Relaxed structures from a DFT study of N2 adsorbed on Si-terminated MnP-type RhSi(011) (axes b < a < c)

They can include metastable forms and reference structures, such as a clean host or a free molecule. Learned potentials proposed many of the starting structures, and made any amorphous part.

A slab (N2Rh48Si48), relaxed in rev-vdW-DF2 with the first 48 atoms held:
98
Lattice="13.2151 0 0 -5.5688 11.9845 0 0 0 25" pbc="T T F"
Si 12.645 1.027 6
Si 5.431 1.414 6
Si 7.949 4.023 6
Si 0.735 4.41 6
Si 3.253 7.019 6
Si 9.255 7.406 6
Si -1.443 10.016 6
Si 4.559 10.403 6
Rh 10.353 0.718 6.726
Rh 1.421 2.201 6.726
Rh 5.657 3.714 6.726
Rh 9.94 5.197 6.726
Rh 0.961 6.71 6.726
Rh 5.244 8.194 6.726
Rh -3.735 9.707 6.726
Rh 0.548 11.19 6.726
Rh 3.475 0.243 6.992
Rh 7.711 1.756 6.992
Rh -1.221 3.239 6.992
Rh 3.015 4.752 6.992
Rh 7.298 6.235 6.992
Rh -1.681 7.748 6.992
Rh 2.602 9.231 6.992
Rh 6.838 10.744 6.992
Si 3.701 2.543 7.718
Si 9.702 2.93 7.718
Si -0.995 5.539 7.718
Si 5.006 5.926 7.718
Si 7.524 8.535 7.718
Si 0.31 8.922 7.718
Si 2.828 11.531 7.718
Si -4.386 11.918 7.718
Si 0.161 2.173 8.795
Si 6.162 2.559 8.795
Si 8.68 5.169 8.795
Si 1.466 5.556 8.795
Si 3.984 8.165 8.795
Si -3.23 8.552 8.795
Si -0.712 11.161 8.795
Si 5.289 11.548 8.795
Rh 6.848 0.35 9.521
Rh 11.084 1.863 9.521
Rh 2.152 3.346 9.521
Rh 6.388 4.859 9.521
Rh -2.544 6.343 9.521
Rh 1.692 7.856 9.521
Rh 5.975 9.339 9.521
Rh -3.004 10.852 9.521
Rh 4.223 1.395 9.73
Rh 8.442 2.92 9.731
Rh -0.473 4.392 9.731
Rh 3.746 5.916 9.731
Rh 8.046 7.388 9.73
Rh -0.95 8.912 9.731
Rh 3.35 10.384 9.731
Rh 7.569 11.908 9.731
Si 9.126 0.709 10.483
Si 1.929 1.085 10.484
Si 4.43 3.705 10.483
Si 10.449 4.081 10.483
Si -0.266 6.701 10.484
Si 5.753 7.077 10.484
Si 8.253 9.697 10.484
Si 1.057 10.073 10.485
Si 5.623 0.475 11.663
Si 11.714 0.805 11.664
Si 0.926 3.471 11.664
Si 7.018 3.802 11.664
Si 9.446 6.468 11.664
Si 2.322 6.798 11.664
Si 4.75 9.464 11.664
Si -2.374 9.794 11.664
Rh 3.322 0.18 12.267
Rh 7.718 1.59 12.265
Rh -1.374 3.176 12.266
Rh 3.022 4.586 12.266
Rh 7.146 6.173 12.265
Rh -1.673 7.583 12.267
Rh 2.45 9.168 12.267
Rh 6.846 10.579 12.267
Rh 0.724 1.179 12.507
Rh 5.023 2.651 12.505
Rh 9.244 4.176 12.505
Rh 0.328 5.648 12.506
Rh 4.547 7.172 12.507
Rh 8.847 8.644 12.506
Rh -0.149 10.168 12.507
Rh 4.151 11.64 12.506
Si 9.946 1.961 13.043
Si 2.72 2.356 13.046
Si 5.247 4.959 13.042
Si -1.975 5.352 13.046
Si 0.554 7.954 13.045
Si 6.544 8.347 13.046
Si -4.142 10.95 13.045
Si 1.847 11.345 13.046
N 6.949 3.946 16.048
N 7.921 3.431 16.092

A slab (N2Rh48Si48), relaxed in rev-vdW-DF2 with the first 48 atoms held:
98
Lattice="13.2151 0 0 -5.5688 11.9845 0 0 0 25" pbc="T T F"
Si 12.645 1.027 6
Si 5.431 1.414 6
Si 7.949 4.023 6
Si 0.735 4.41 6
Si 3.253 7.019 6
Si 9.255 7.406 6
Si -1.443 10.016 6
Si 4.559 10.403 6
Rh 10.353 0.718 6.726
Rh 1.421 2.201 6.726
Rh 5.657 3.714 6.726
Rh 9.94 5.197 6.726
Rh 0.961 6.71 6.726
Rh 5.244 8.194 6.726
Rh -3.735 9.707 6.726
Rh 0.548 11.19 6.726
Rh 3.475 0.243 6.992
Rh 7.711 1.756 6.992
Rh -1.221 3.239 6.992
Rh 3.015 4.752 6.992
Rh 7.298 6.235 6.992
Rh -1.681 7.748 6.992
Rh 2.602 9.231 6.992
Rh 6.838 10.744 6.992
Si 3.701 2.543 7.718
Si 9.702 2.93 7.718
Si -0.995 5.539 7.718
Si 5.006 5.926 7.718
Si 7.524 8.535 7.718
Si 0.31 8.922 7.718
Si 2.828 11.531 7.718
Si -4.386 11.918 7.718
Si 0.161 2.173 8.795
Si 6.162 2.559 8.795
Si 8.68 5.169 8.795
Si 1.466 5.556 8.795
Si 3.984 8.165 8.795
Si -3.23 8.552 8.795
Si -0.712 11.161 8.795
Si 5.289 11.548 8.795
Rh 6.848 0.35 9.521
Rh 11.084 1.863 9.521
Rh 2.152 3.346 9.521
Rh 6.388 4.859 9.521
Rh -2.544 6.343 9.521
Rh 1.692 7.856 9.521
Rh 5.975 9.339 9.521
Rh -3.004 10.852 9.521
Rh 4.223 1.395 9.731
Rh 8.442 2.92 9.731
Rh -0.473 4.392 9.731
Rh 3.746 5.916 9.731
Rh 8.046 7.388 9.73
Rh -0.95 8.912 9.731
Rh 3.35 10.384 9.731
Rh 7.569 11.908 9.731
Si 9.126 0.709 10.484
Si 1.93 1.085 10.484
Si 4.43 3.705 10.484
Si 10.449 4.081 10.483
Si -0.266 6.701 10.485
Si 5.753 7.077 10.484
Si 8.253 9.697 10.484
Si 1.057 10.073 10.485
Si 5.623 0.476 11.663
Si 11.714 0.805 11.664
Si 0.927 3.472 11.664
Si 7.018 3.802 11.664
Si 9.447 6.469 11.664
Si 2.322 6.798 11.664
Si 4.751 9.465 11.664
Si -2.374 9.794 11.664
Rh 3.323 0.18 12.267
Rh 7.718 1.591 12.266
Rh -1.374 3.176 12.266
Rh 3.022 4.587 12.266
Rh 7.146 6.173 12.265
Rh -1.673 7.583 12.267
Rh 2.45 9.169 12.267
Rh 6.846 10.579 12.267
Rh 0.724 1.179 12.507
Rh 5.024 2.651 12.506
Rh 9.244 4.176 12.505
Rh 0.328 5.648 12.506
Rh 4.547 7.172 12.507
Rh 8.847 8.644 12.507
Rh -0.148 10.168 12.507
Rh 4.151 11.64 12.507
Si 9.946 1.962 13.043
Si 2.72 2.356 13.046
Si 5.248 4.959 13.042
Si -1.975 5.352 13.046
Si 0.554 7.955 13.045
Si 6.544 8.348 13.046
Si -4.142 10.95 13.045
Si 1.848 11.345 13.046
N 7.995 3.541 16.087
N 7.014 4.04 16.053

A slab (N2Rh48Si48), relaxed in rev-vdW-DF2 with the first 48 atoms held:
98
Lattice="13.2151 0 0 -5.5688 11.9845 0 0 0 25" pbc="T T F"
Si 12.645 1.027 6
Si 5.431 1.414 6
Si 7.949 4.023 6
Si 0.735 4.41 6
Si 3.253 7.019 6
Si 9.255 7.406 6
Si -1.443 10.016 6
Si 4.559 10.403 6
Rh 10.353 0.718 6.726
Rh 1.421 2.201 6.726
Rh 5.657 3.714 6.726
Rh 9.94 5.197 6.726
Rh 0.961 6.71 6.726
Rh 5.244 8.194 6.726
Rh -3.735 9.707 6.726
Rh 0.548 11.19 6.726
Rh 3.475 0.243 6.992
Rh 7.711 1.756 6.992
Rh -1.221 3.239 6.992
Rh 3.015 4.752 6.992
Rh 7.298 6.235 6.992
Rh -1.681 7.748 6.992
Rh 2.602 9.231 6.992
Rh 6.838 10.744 6.992
Si 3.701 2.543 7.718
Si 9.702 2.93 7.718
Si -0.995 5.539 7.718
Si 5.006 5.926 7.718
Si 7.524 8.535 7.718
Si 0.31 8.922 7.718
Si 2.828 11.531 7.718
Si -4.386 11.918 7.718
Si 0.161 2.173 8.795
Si 6.162 2.559 8.795
Si 8.68 5.169 8.795
Si 1.466 5.556 8.795
Si 3.984 8.165 8.795
Si -3.23 8.552 8.795
Si -0.712 11.161 8.795
Si 5.289 11.548 8.795
Rh 6.848 0.35 9.521
Rh 11.084 1.863 9.521
Rh 2.152 3.346 9.521
Rh 6.388 4.859 9.521
Rh -2.544 6.343 9.521
Rh 1.692 7.856 9.521
Rh 5.975 9.339 9.521
Rh -3.004 10.852 9.521
Rh 4.223 1.396 9.73
Rh 8.442 2.92 9.731
Rh -0.473 4.392 9.731
Rh 3.746 5.916 9.731
Rh 8.046 7.388 9.731
Rh -0.95 8.912 9.731
Rh 3.35 10.384 9.731
Rh 7.569 11.908 9.731
Si 9.126 0.709 10.484
Si 1.93 1.085 10.484
Si 4.43 3.705 10.484
Si 10.449 4.081 10.485
Si -0.266 6.701 10.484
Si 5.753 7.077 10.484
Si 8.253 9.697 10.483
Si 1.057 10.073 10.483
Si 5.623 0.476 11.663
Si 11.714 0.806 11.664
Si 0.927 3.472 11.664
Si 7.018 3.802 11.664
Si 9.446 6.468 11.663
Si 2.322 6.797 11.664
Si 4.75 9.464 11.664
Si -2.374 9.794 11.664
Rh 3.323 0.181 12.265
Rh 7.719 1.591 12.267
Rh -1.373 3.176 12.267
Rh 3.023 4.587 12.267
Rh 7.146 6.172 12.267
Rh -1.673 7.583 12.266
Rh 2.449 9.168 12.266
Rh 6.845 10.579 12.266
Rh 0.724 1.18 12.507
Rh 5.024 2.651 12.507
Rh 9.243 4.176 12.507
Rh 0.328 5.648 12.507
Rh 4.547 7.171 12.507
Rh 8.847 8.643 12.506
Rh -0.148 10.168 12.505
Rh 4.151 11.64 12.506
Si 9.946 1.962 13.045
Si 2.721 2.355 13.046
Si 5.25 4.958 13.045
Si -1.976 5.353 13.046
Si 0.554 7.954 13.043
Si 6.544 8.348 13.046
Si -4.144 10.951 13.041
Si 1.848 11.344 13.046
N -2.372 10.051 16.048
N -1.387 9.56 16.082

A slab (N2Rh48Si48), relaxed in rev-vdW-DF2 with the first 48 atoms held:
98
Lattice="13.2151 0 0 -5.5688 11.9845 0 0 0 25" pbc="T T F"
Si 12.645 1.027 6
Si 5.431 1.414 6
Si 7.949 4.023 6
Si 0.735 4.41 6
Si 3.253 7.019 6
Si 9.255 7.406 6
Si -1.443 10.016 6
Si 4.559 10.403 6
Rh 10.353 0.718 6.726
Rh 1.421 2.201 6.726
Rh 5.657 3.714 6.726
Rh 9.94 5.197 6.726
Rh 0.961 6.71 6.726
Rh 5.244 8.194 6.726
Rh -3.735 9.707 6.726
Rh 0.548 11.19 6.726
Rh 3.475 0.243 6.992
Rh 7.711 1.756 6.992
Rh -1.221 3.239 6.992
Rh 3.015 4.752 6.992
Rh 7.298 6.235 6.992
Rh -1.681 7.748 6.992
Rh 2.602 9.231 6.992
Rh 6.838 10.744 6.992
Si 3.701 2.543 7.718
Si 9.702 2.93 7.718
Si -0.995 5.539 7.718
Si 5.006 5.926 7.718
Si 7.524 8.535 7.718
Si 0.31 8.922 7.718
Si 2.828 11.531 7.718
Si -4.386 11.918 7.718
Si 0.161 2.173 8.795
Si 6.162 2.559 8.795
Si 8.68 5.169 8.795
Si 1.466 5.556 8.795
Si 3.984 8.165 8.795
Si -3.23 8.552 8.795
Si -0.712 11.161 8.795
Si 5.289 11.548 8.795
Rh 6.848 0.35 9.521
Rh 11.084 1.863 9.521
Rh 2.152 3.346 9.521
Rh 6.388 4.859 9.521
Rh -2.544 6.343 9.521
Rh 1.692 7.856 9.521
Rh 5.975 9.339 9.521
Rh -3.004 10.852 9.521
Rh 4.223 1.396 9.73
Rh 8.442 2.92 9.731
Rh -0.473 4.392 9.731
Rh 3.746 5.916 9.731
Rh 8.046 7.388 9.73
Rh -0.95 8.912 9.73
Rh 3.35 10.384 9.731
Rh 7.569 11.908 9.731
Si 9.126 0.709 10.484
Si 1.93 1.085 10.484
Si 4.43 3.705 10.484
Si 10.449 4.081 10.484
Si -0.266 6.701 10.483
Si 5.753 7.077 10.484
Si 8.253 9.697 10.483
Si 1.057 10.073 10.483
Si 5.623 0.476 11.664
Si 11.714 0.806 11.664
Si 0.927 3.472 11.664
Si 7.018 3.802 11.664
Si 9.446 6.467 11.663
Si 2.322 6.797 11.664
Si 4.75 9.464 11.664
Si -2.374 9.794 11.664
Rh 3.322 0.18 12.265
Rh 7.719 1.591 12.267
Rh -1.373 3.176 12.267
Rh 3.023 4.587 12.267
Rh 7.146 6.172 12.266
Rh -1.674 7.582 12.265
Rh 2.449 9.168 12.266
Rh 6.845 10.578 12.266
Rh 0.724 1.18 12.507
Rh 5.024 2.651 12.507
Rh 9.243 4.176 12.507
Rh 0.328 5.648 12.506
Rh 4.547 7.171 12.507
Rh 8.846 8.643 12.505
Rh -0.148 10.168 12.505
Rh 4.151 11.64 12.506
Si 9.946 1.962 13.045
Si 2.721 2.355 13.046
Si 5.25 4.958 13.045
Si -1.976 5.352 13.046
Si 0.554 7.954 13.043
Si 6.543 8.348 13.045
Si -4.145 10.951 13.042
Si 1.848 11.344 13.046
N -1.482 9.382 16.09
N -2.45 9.906 16.053

A slab (N2Rh48Si48), relaxed in rev-vdW-DF2 with the first 48 atoms held:
98
Lattice="13.2151 0 0 -5.5688 11.9845 0 0 0 25" pbc="T T F"
Si 12.645 1.027 6
Si 5.431 1.414 6
Si 7.949 4.023 6
Si 0.735 4.41 6
Si 3.253 7.019 6
Si 9.255 7.406 6
Si -1.443 10.016 6
Si 4.559 10.403 6
Rh 10.353 0.718 6.726
Rh 1.421 2.201 6.726
Rh 5.657 3.714 6.726
Rh 9.94 5.197 6.726
Rh 0.961 6.71 6.726
Rh 5.244 8.194 6.726
Rh -3.735 9.707 6.726
Rh 0.548 11.19 6.726
Rh 3.475 0.243 6.992
Rh 7.711 1.756 6.992
Rh -1.221 3.239 6.992
Rh 3.015 4.752 6.992
Rh 7.298 6.235 6.992
Rh -1.681 7.748 6.992
Rh 2.602 9.231 6.992
Rh 6.838 10.744 6.992
Si 3.701 2.543 7.718
Si 9.702 2.93 7.718
Si -0.995 5.539 7.718
Si 5.006 5.926 7.718
Si 7.524 8.535 7.718
Si 0.31 8.922 7.718
Si 2.828 11.531 7.718
Si -4.386 11.918 7.718
Si 0.161 2.173 8.795
Si 6.162 2.559 8.795
Si 8.68 5.169 8.795
Si 1.466 5.556 8.795
Si 3.984 8.165 8.795
Si -3.23 8.552 8.795
Si -0.712 11.161 8.795
Si 5.289 11.548 8.795
Rh 6.848 0.35 9.521
Rh 11.084 1.863 9.521
Rh 2.152 3.346 9.521
Rh 6.388 4.859 9.521
Rh -2.544 6.343 9.521
Rh 1.692 7.856 9.521
Rh 5.975 9.339 9.521
Rh -3.004 10.852 9.521
Rh 4.223 1.396 9.73
Rh 8.442 2.92 9.731
Rh -0.473 4.392 9.731
Rh 3.746 5.916 9.731
Rh 8.046 7.388 9.731
Rh -0.95 8.912 9.731
Rh 3.35 10.384 9.731
Rh 7.569 11.908 9.731
Si 9.126 0.709 10.485
Si 1.93 1.085 10.484
Si 4.43 3.705 10.484
Si 10.449 4.081 10.485
Si -0.266 6.701 10.484
Si 5.753 7.077 10.484
Si 8.253 9.697 10.483
Si 1.057 10.073 10.483
Si 5.623 0.476 11.664
Si 11.714 0.806 11.664
Si 0.927 3.472 11.664
Si 7.018 3.802 11.664
Si 9.446 6.468 11.663
Si 2.322 6.798 11.664
Si 4.75 9.464 11.664
Si -2.374 9.794 11.664
Rh 3.323 0.181 12.265
Rh 7.719 1.591 12.267
Rh -1.373 3.176 12.267
Rh 3.023 4.587 12.267
Rh 7.146 6.172 12.267
Rh -1.673 7.583 12.266
Rh 2.449 9.168 12.267
Rh 6.845 10.579 12.266
Rh 0.724 1.18 12.507
Rh 5.024 2.652 12.507
Rh 9.243 4.176 12.507
Rh 0.328 5.648 12.507
Rh 4.547 7.171 12.507
Rh 8.847 8.643 12.506
Rh -0.148 10.168 12.505
Rh 4.151 11.64 12.506
Si 9.946 1.962 13.045
Si 2.721 2.355 13.046
Si 5.25 4.958 13.045
Si -1.976 5.353 13.046
Si 0.554 7.954 13.043
Si 6.544 8.348 13.046
Si -4.144 10.951 13.042
Si 1.848 11.344 13.046
N -1.386 9.55 16.08
N -2.374 10.036 16.058
